Relaxed crystal structures

Sc3Pt2AuSiSb2 (Imm2), relaxed in r2SCAN:
{"group": "Imm2", "cell": {"a": 4.441, "b": 13.384, "c": 6.303}, "sites": [["Sc", "2a", 0, 0, 0.5], ["Sc", "4d", 0, 0.3356, 0.4988], ["Au", "2b", 0, 0.5, 0.7305], ["Pt", "4d", 0, 0.1576, 0.7604], ["Si", "2a", 0, 0, 0.9861], ["Sb", "4d", 0, 0.3304, 0.0016]]}

Sc3Ni2AuSiSb2 (P3m1), relaxed in r2SCAN:
{"group": "P3m1", "cell": {"a": 4.31, "c": 10.626}, "sites": [["Sc", "1a", 0, 0, 0.497], ["Sc", "1b", "1/3", "2/3", 0.1739], ["Sc", "1c", "2/3", "1/3", 0.8353], ["Ni", "1a", 0, 0, 0.2455], ["Ni", "1c", "2/3", "1/3", 0.583], ["Au", "1b", "1/3", "2/3", 0.9291], ["Si", "1a", 0, 0, 0.0168], ["Sb", "1c", "2/3", "1/3", 0.334], ["Sb", "1b", "1/3", "2/3", 0.6594]]}

Sc2PtAuSiSb (R3m), relaxed in r2SCAN:
{"group": "R3m", "cell": {"a": 4.424, "c": 21.752}, "sites": [["Sc", "3a", 0, 0, 0.251], ["Sc", "3a", 0, 0, 0.7474], ["Pt", "3a", 0, 0, 0.119], ["Au", "3a", 0, 0, 0.6275], ["Si", "3a", 0, 0, 0.002], ["Sb", "3a", 0, 0, 0.4978]]}

Sc2Au2SnSi (R3m), relaxed in r2SCAN:
{"group": "R3m", "cell": {"a": 4.463, "c": 21.907}, "sites": [["Sc", "3a", 0, 0, 0.251], ["Sc", "3a", 0, 0, 0.7468], ["Au", "3a", 0, 0, 0.1192], ["Au", "3a", 0, 0, 0.6267], ["Si", "3a", 0, 0, -0.0008], ["Sn", "3a", 0, 0, 0.499]]}

ScRhSi (Pnma), relaxed in PBEsol:
{"group": "Pnma", "cell": {"a": 6.455, "b": 4.035, "c": 7.189}, "sites": [["Sc", "4c", 0.0082, 0.25, 0.6896], ["Rh", "4c", 0.1558, 0.25, 0.0631], ["Si", "4c", 0.2856, 0.25, 0.3855]]}

Sc3Pd2AuSiSb2 (Imm2), relaxed in PBEsol:
{"group": "Imm2", "cell": {"a": 4.393, "b": 13.284, "c": 6.248}, "sites": [["Sc", "2a", 0, 0, 0.5], ["Sc", "4d", 0, 0.3347, 0.4946], ["Au", "2b", 0, 0.5, 0.727], ["Pd", "4d", 0, 0.1594, 0.7554], ["Si", "2a", 0, 0, 0.9863], ["Sb", "4d", 0, 0.3306, -0.0017]]}

Sc3PtAu2Si2Sb (Imm2), relaxed in r2SCAN:
{"group": "Imm2", "cell": {"a": 4.4, "b": 13.223, "c": 6.233}, "sites": [["Sc", "2a", 0, 0, 0.5], ["Sc", "4d", 0, 0.3328, 0.4917], ["Pt", "2b", 0, 0.5, 0.7673], ["Au", "4d", 0, 0.174, 0.7352], ["Sb", "2a", 0, 0, 0.0029], ["Si", "4d", 0, 0.3376, 0.9878]]}
